Relaxed structures from a DFT study of interstitial O at the I2 stacking fault on (0001) in Ti (P63/mmc)

They can include metastable forms and reference structures, such as a clean host or a free molecule. Learned potentials proposed many of the starting structures, and made any amorphous part.

A guest at one site (OTi120), relaxed in r2SCAN:
121
Lattice="8.8077 -5.0851 0 0 10.1703 0 -1.468 -0.8475 23.2781" pbc="T T T"
Ti 5.873 -3.389 2.273
Ti 1.468 -0.848 2.281
Ti 4.403 -0.847 2.27
Ti 7.339 -0.849 2.266
Ti 0 1.695 2.281
Ti 2.935 1.694 2.274
Ti 5.872 1.695 2.273
Ti 1.468 4.235 2.27
Ti 4.405 4.237 2.273
Ti 7.342 4.238 2.264
Ti 0.002 6.78 2.273
Ti 2.935 6.779 2.266
Ti 4.402 -2.551 4.58
Ti 7.332 -2.536 4.594
Ti -0.011 -0.007 4.607
Ti 2.944 -0.002 4.607
Ti 5.88 0 4.58
Ti 1.471 2.55 4.607
Ti 4.409 2.545 4.594
Ti 7.339 2.539 4.58
Ti -0.008 5.086 4.58
Ti 2.94 5.091 4.58
Ti 5.869 5.085 4.58
Ti 1.47 7.617 4.594
Ti 5.874 -3.397 6.913
Ti 4.43 -0.863 6.893
Ti 1.468 -0.841 6.909
Ti 7.346 -0.847 6.915
Ti 0.006 1.691 6.909
Ti 2.93 1.691 6.911
Ti 5.87 1.688 6.913
Ti 4.397 4.239 6.913
Ti 7.313 4.222 6.895
Ti 1.468 4.267 6.893
Ti -0.005 6.784 6.913
Ti 2.94 6.784 6.915
O 1.468 0.847 8.098
Ti 4.4 -2.529 9.268
Ti 7.291 -2.516 9.29
Ti -0.02 -0.012 9.311
Ti 2.955 -0.013 9.311
Ti 5.856 -0.005 9.269
Ti 1.466 2.564 9.311
Ti 4.452 2.57 9.29
Ti 7.343 2.556 9.269
Ti 0.011 5.074 9.268
Ti 2.925 5.073 9.269
Ti 5.886 5.081 9.269
Ti 1.467 7.571 9.29
Ti 7.349 -4.235 11.605
Ti 2.932 -1.69 11.606
Ti 5.864 -1.69 11.63
Ti 7.341 0.848 11.6
Ti 4.398 0.85 11.605
Ti 0.002 3.383 11.606
Ti 2.936 3.382 11.605
Ti 5.881 3.395 11.63
Ti 1.469 5.923 11.63
Ti 4.405 5.932 11.6
Ti 0.008 8.481 11.605
Ti 1.47 0.848 11.726
Ti 5.867 -3.408 13.958
Ti 1.47 -0.882 13.969
Ti 4.384 -0.834 13.956
Ti 7.354 -0.833 13.958
Ti -0.029 1.713 13.969
Ti 2.968 1.713 13.969
Ti 5.879 1.677 13.958
Ti 1.47 4.212 13.956
Ti 4.393 4.252 13.958
Ti 7.364 4.251 13.956
Ti -0.017 6.784 13.958
Ti 2.957 6.784 13.958
Ti 7.337 -4.239 16.294
Ti 2.94 -1.698 16.294
Ti 5.874 -1.695 16.268
Ti 1.469 0.847 16.283
Ti 4.41 0.847 16.294
Ti 7.341 0.848 16.296
Ti 0 3.394 16.294
Ti 2.939 3.395 16.294
Ti 5.873 3.39 16.268
Ti 1.469 5.933 16.268
Ti 4.405 5.933 16.296
Ti -0.002 8.472 16.294
Ti 5.873 -3.378 18.599
Ti 4.415 -0.853 18.597
Ti 7.33 -0.853 18.599
Ti 1.469 -0.836 18.598
Ti 0.011 1.689 18.598
Ti 2.927 1.689 18.598
Ti 5.874 1.708 18.599
Ti 1.469 4.249 18.597
Ti 4.416 4.232 18.599
Ti 7.331 4.232 18.597
Ti 0.012 6.774 18.599
Ti 2.927 6.773 18.599
Ti 7.341 -4.238 20.915
Ti 2.936 -1.695 20.914
Ti 5.872 -1.695 20.926
Ti 1.468 0.847 20.928
Ti 4.405 0.848 20.914
Ti 7.341 0.847 20.915
Ti 0.001 3.389 20.914
Ti 2.937 3.39 20.914
Ti 5.874 3.391 20.925
Ti 1.468 5.932 20.926
Ti 4.405 5.933 20.915
Ti 0.001 8.476 20.915
Ti 2.943 -3.386 23.23
Ti 5.875 -3.398 23.233
Ti 1.467 -0.854 23.237
Ti -1.46 -0.844 23.236
Ti 4.398 -0.845 23.23
Ti -0.005 1.697 23.237
Ti 2.941 1.697 23.233
Ti 5.872 1.689 23.23
Ti -1.461 4.241 23.23
Ti 1.468 4.23 23.23
Ti 4.399 4.24 23.23
Ti -0.005 6.786 23.233

A guest at one site (OTi120), relaxed in r2SCAN:
121
Lattice="8.8077 -5.0851 0 0 10.1703 0 -1.468 -0.8475 23.2781" pbc="T T T"
Ti 5.875 -3.392 2.271
Ti 1.47 -0.852 2.273
Ti 7.339 -0.85 2.287
Ti 4.406 -0.847 2.273
Ti -0.002 1.697 2.273
Ti 2.934 1.692 2.277
Ti 5.878 1.692 2.273
Ti 1.471 4.237 2.273
Ti 4.405 4.242 2.273
Ti 7.337 4.235 2.286
Ti 0.001 6.782 2.271
Ti 2.934 6.779 2.287
Ti 7.336 -2.554 4.589
Ti 4.416 -2.542 4.586
Ti 0.012 0.006 4.588
Ti 2.936 -0.022 4.583
Ti 5.861 0.006 4.59
Ti 7.345 2.531 4.589
Ti 1.45 2.552 4.583
Ti 4.421 2.551 4.581
Ti 0.007 5.093 4.586
Ti 2.936 5.071 4.59
Ti 5.866 5.093 4.589
Ti 1.457 7.628 4.589
Ti 2.937 1.694 6.842
Ti 5.871 -3.39 6.931
Ti 4.407 -0.85 6.93
Ti 7.351 -0.854 6.912
Ti 1.463 -0.849 6.93
Ti -0.002 1.689 6.93
Ti 5.873 1.692 6.929
Ti 1.469 4.24 6.93
Ti 4.403 4.239 6.929
Ti 7.332 4.232 6.912
Ti 0 6.777 6.931
Ti 2.937 6.791 6.912
Ti -0.048 -0.029 9.246
Ti 2.936 -0.019 9.238
Ti 5.921 -0.029 9.244
Ti 1.453 2.55 9.238
Ti 4.42 2.551 9.238
Ti 2.937 5.14 9.244
Ti 4.392 -2.527 9.258
Ti 7.36 -2.541 9.258
Ti 7.32 2.543 9.257
Ti 0.008 5.065 9.258
Ti 5.864 5.066 9.257
Ti 1.48 7.642 9.258
O 2.937 1.694 10.438
Ti 7.362 -4.24 11.618
Ti 2.937 -1.752 11.631
Ti 5.866 -1.677 11.617
Ti 1.454 0.838 11.637
Ti 4.421 0.839 11.637
Ti 7.322 0.845 11.617
Ti -0.047 3.417 11.631
Ti 2.938 3.407 11.637
Ti 5.922 3.418 11.629
Ti 1.482 5.916 11.617
Ti 4.394 5.917 11.617
Ti 0.01 8.493 11.618
Ti 5.874 -3.389 13.944
Ti 1.471 -0.85 13.946
Ti 4.405 -0.851 13.945
Ti 0 1.697 13.946
Ti 5.876 1.699 13.945
Ti 1.467 4.239 13.945
Ti 4.411 4.237 13.945
Ti 0.003 6.779 13.944
Ti 7.33 -0.843 13.963
Ti 2.937 1.694 14.033
Ti 7.35 4.242 13.963
Ti 2.937 6.768 13.963
Ti 7.337 -4.228 16.286
Ti 2.938 -1.682 16.285
Ti 5.867 -1.705 16.289
Ti 1.452 0.837 16.295
Ti 4.424 0.837 16.292
Ti 7.346 0.858 16.286
Ti 0.013 3.383 16.285
Ti 2.938 3.41 16.292
Ti 5.861 3.383 16.287
Ti 1.458 5.931 16.289
Ti 4.417 5.931 16.286
Ti 0.008 8.466 16.286
Ti 5.873 -3.393 18.604
Ti 1.468 -0.854 18.602
Ti 4.403 -0.849 18.602
Ti 7.343 -0.846 18.588
Ti -0.004 1.697 18.602
Ti 2.94 1.696 18.598
Ti 5.876 1.692 18.602
Ti 1.468 4.236 18.602
Ti 4.404 4.24 18.602
Ti 7.344 4.239 18.589
Ti -0.001 6.781 18.604
Ti 2.94 6.78 18.588
Ti 7.34 -4.245 20.921
Ti 2.937 -1.702 20.921
Ti 5.879 -1.693 20.917
Ti 1.474 0.849 20.916
Ti 4.4 0.849 20.923
Ti 7.341 0.84 20.921
Ti -0.004 3.393 20.921
Ti 2.937 3.384 20.923
Ti 5.878 3.392 20.916
Ti 1.475 5.935 20.917
Ti 4.399 5.936 20.921
Ti -0.005 8.477 20.921
Ti 5.872 -3.384 23.232
Ti 4.41 -0.852 23.233
Ti 7.335 -0.851 23.237
Ti 1.469 -0.843 23.231
Ti 0.006 1.692 23.231
Ti 2.932 1.692 23.238
Ti 5.874 1.701 23.232
Ti 1.469 4.243 23.233
Ti 4.411 4.234 23.232
Ti 7.336 4.234 23.237
Ti 0.007 6.776 23.232
Ti 2.931 6.776 23.237

A guest at one site (OTi120), relaxed in r2SCAN:
121
Lattice="8.8077 -5.0851 0 0 10.1703 0 -1.468 -0.8475 23.2781" pbc="T T T"
Ti 5.869 -3.394 2.269
Ti 1.468 -0.859 2.281
Ti 4.415 -0.854 2.279
Ti 7.342 -0.844 2.27
Ti -0.01 1.7 2.281
Ti 2.946 1.701 2.281
Ti 5.874 1.692 2.269
Ti 1.468 4.25 2.279
Ti 4.403 4.241 2.269
Ti 7.33 4.231 2.279
Ti -0.004 6.779 2.269
Ti 2.941 6.78 2.27
Ti 4.401 -2.543 4.588
Ti 7.321 -2.533 4.565
Ti 0.002 0.001 4.562
Ti 2.933 0.001 4.562
Ti 5.87 0.002 4.587
Ti 1.467 2.54 4.562
Ti 7.342 2.542 4.587
Ti 4.422 2.553 4.565
Ti -0.001 5.082 4.588
Ti 2.937 5.082 4.587
Ti 5.873 5.087 4.587
Ti 1.467 7.606 4.565
O 1.467 0.847 5.765
Ti 5.874 -3.39 6.941
Ti 7.34 -0.852 6.94
Ti 5.869 1.695 6.941
Ti 4.403 4.234 6.941
Ti 0.001 6.782 6.941
Ti 2.932 6.782 6.94
Ti 4.422 -0.859 6.96
Ti 1.468 -0.848 6.962
Ti -0.001 1.695 6.962
Ti 2.935 1.694 6.962
Ti 7.32 4.226 6.961
Ti 1.468 4.259 6.96
Ti 4.405 -2.547 9.277
Ti 7.334 -2.54 9.274
Ti -0.004 -0.003 9.264
Ti 2.939 -0.003 9.264
Ti 5.875 -0.001 9.278
Ti 1.467 2.546 9.264
Ti 4.408 2.545 9.273
Ti 7.337 2.539 9.278
Ti -0.003 5.088 9.277
Ti 2.938 5.088 9.278
Ti 5.867 5.084 9.278
Ti 1.467 7.621 9.274
Ti 7.34 -4.238 11.626
Ti 2.939 -1.695 11.626
Ti 5.873 -1.694 11.624
Ti 1.469 0.848 11.613
Ti 4.407 0.847 11.626
Ti 7.342 0.848 11.628
Ti 0.001 3.392 11.626
Ti 2.937 3.392 11.626
Ti 5.873 3.391 11.625
Ti 1.47 5.933 11.624
Ti 4.405 5.934 11.628
Ti 0 8.475 11.626
Ti 5.875 -3.389 13.958
Ti 1.47 -0.844 13.955
Ti 4.407 -0.848 13.958
Ti 7.342 -0.848 13.958
Ti 0.004 1.695 13.955
Ti 2.936 1.695 13.955
Ti 5.872 1.696 13.958
Ti 1.47 4.24 13.958
Ti 4.405 4.237 13.958
Ti 7.34 4.238 13.958
Ti 0.003 6.782 13.958
Ti 2.936 6.782 13.958
Ti 7.342 -4.237 16.285
Ti 2.936 -1.694 16.286
Ti 5.873 -1.694 16.286
Ti 1.469 0.848 16.284
Ti 4.404 0.848 16.285
Ti 7.341 0.848 16.285
Ti 0.001 3.39 16.286
Ti 2.937 3.39 16.285
Ti 5.873 3.391 16.286
Ti 1.469 5.933 16.286
Ti 4.405 5.933 16.285
Ti 0.002 8.476 16.285
Ti 5.873 -3.391 18.595
Ti 1.469 -0.847 18.596
Ti 4.404 -0.848 18.595
Ti 7.341 -0.847 18.596
Ti 0.001 1.695 18.596
Ti 2.936 1.695 18.595
Ti 5.872 1.695 18.595
Ti 1.468 4.237 18.595
Ti 4.405 4.238 18.595
Ti 7.341 4.238 18.596
Ti 0 6.781 18.595
Ti 2.937 6.781 18.596
Ti 7.341 -4.238 20.918
Ti 2.935 -1.694 20.917
Ti 5.872 -1.695 20.914
Ti 1.467 0.847 20.917
Ti 4.405 0.847 20.914
Ti 7.34 0.848 20.914
Ti 0.001 3.388 20.917
Ti 2.936 3.391 20.914
Ti 5.873 3.391 20.917
Ti 1.468 5.932 20.914
Ti 4.405 5.932 20.914
Ti 0.001 8.476 20.918
Ti 5.872 -3.39 23.223
Ti 1.469 -0.848 23.231
Ti 4.405 -0.848 23.227
Ti 7.34 -0.848 23.226
Ti 0.001 1.696 23.231
Ti 2.937 1.695 23.223
Ti 5.872 1.695 23.227
Ti 1.468 4.238 23.227
Ti 4.404 4.237 23.227
Ti 7.34 4.237 23.23
Ti 0.001 6.779 23.223
Ti 2.936 6.78 23.226

A guest at one site (OTi120), relaxed in r2SCAN:
121
Lattice="8.8077 -5.0851 0 0 10.1703 0 -1.468 -0.8475 23.2781" pbc="T T T"
Ti 5.87 -3.392 2.292
Ti 1.468 -0.859 2.28
Ti 4.415 -0.853 2.283
Ti 7.342 -0.844 2.293
Ti -0.011 1.702 2.28
Ti 2.947 1.702 2.28
Ti 5.874 1.693 2.292
Ti 4.403 4.241 2.292
Ti 7.329 4.232 2.283
Ti 1.468 4.251 2.283
Ti -0.003 6.781 2.292
Ti 2.94 6.782 2.293
Ti 4.404 -2.542 4.605
Ti 7.339 -2.542 4.608
Ti 0 0.001 4.603
Ti 2.937 0 4.602
Ti 5.872 0.001 4.604
Ti 1.468 2.544 4.602
Ti 4.404 2.543 4.609
Ti 7.339 2.543 4.605
Ti 0 5.086 4.605
Ti 2.936 5.086 4.604
Ti 5.872 5.086 4.605
Ti 1.468 7.628 4.608
Ti 5.872 -3.39 6.932
Ti 1.468 -0.846 6.928
Ti 4.402 -0.846 6.929
Ti 7.339 -0.847 6.932
Ti 0 1.695 6.928
Ti 2.934 1.695 6.928
Ti 5.872 1.695 6.931
Ti 1.468 4.237 6.929
Ti 4.403 4.238 6.931
Ti 7.34 4.238 6.929
Ti -0.001 6.781 6.932
Ti 2.935 6.78 6.932
Ti 4.403 -2.542 9.265
Ti 7.34 -2.542 9.266
Ti 0 0.001 9.266
Ti 2.935 0.001 9.265
Ti 5.872 0.001 9.265
Ti 1.468 2.542 9.265
Ti 4.403 2.543 9.265
Ti 7.34 2.543 9.265
Ti 0 5.085 9.265
Ti 2.936 5.086 9.265
Ti 5.871 5.086 9.265
Ti 1.467 7.629 9.266
Ti 7.342 -4.237 11.61
Ti 2.937 -1.693 11.61
Ti 5.874 -1.694 11.611
Ti 1.469 0.849 11.61
Ti 4.406 0.849 11.61
Ti 7.341 0.849 11.61
Ti 0.002 3.391 11.61
Ti 2.937 3.392 11.61
Ti 5.873 3.392 11.61
Ti 1.469 5.935 11.611
Ti 4.405 5.934 11.61
Ti 0.001 8.478 11.61
Ti 5.875 -3.389 13.947
Ti 1.469 -0.846 13.947
Ti 4.405 -0.845 13.944
Ti 7.342 -0.845 13.944
Ti 0.001 1.696 13.947
Ti 2.937 1.696 13.946
Ti 5.874 1.696 13.944
Ti 1.47 4.239 13.944
Ti 4.405 4.24 13.944
Ti 7.343 4.24 13.948
Ti 0.001 6.784 13.947
Ti 2.938 6.782 13.944
Ti 7.34 -4.236 16.274
Ti 2.938 -1.693 16.267
Ti 5.873 -1.693 16.27
Ti 1.47 0.849 16.272
Ti 4.405 0.849 16.271
Ti 7.341 0.849 16.271
Ti 0.002 3.392 16.267
Ti 2.938 3.392 16.271
Ti 5.873 3.392 16.267
Ti 1.469 5.934 16.27
Ti 4.405 5.934 16.271
Ti 0.001 8.476 16.274
Ti 5.862 -3.382 18.592
Ti 1.48 -0.852 18.595
Ti 4.407 -0.843 18.583
Ti 7.337 -0.847 18.583
Ti 0.002 1.709 18.595
Ti 2.948 1.703 18.592
Ti 5.874 1.694 18.583
Ti 1.472 4.239 18.583
Ti 4.403 4.242 18.583
Ti 7.33 4.232 18.596
Ti 0.001 6.769 18.592
Ti 2.935 6.779 18.583
Ti 7.343 -4.237 20.88
Ti 2.953 -1.703 20.887
Ti 5.873 -1.695 20.91
Ti 1.467 0.848 20.88
Ti 4.404 0.848 20.91
Ti 7.34 0.85 20.91
Ti 0.001 3.41 20.887
Ti 2.936 3.391 20.91
Ti 5.857 3.382 20.887
Ti 1.469 5.935 20.91
Ti 4.406 5.933 20.91
Ti 0.001 8.479 20.88
O 0.001 0.001 22.077
Ti 2.936 -3.388 23.244
Ti 4.403 -0.846 23.244
Ti 7.341 -0.848 23.244
Ti 5.873 1.697 23.244
Ti 1.469 4.237 23.244
Ti 4.405 4.239 23.244
Ti 5.856 -3.38 23.267
Ti -1.465 -0.845 23.274
Ti 1.466 -0.846 23.274
Ti 0 1.694 23.274
Ti 2.953 1.705 23.266
Ti 0 6.763 23.267
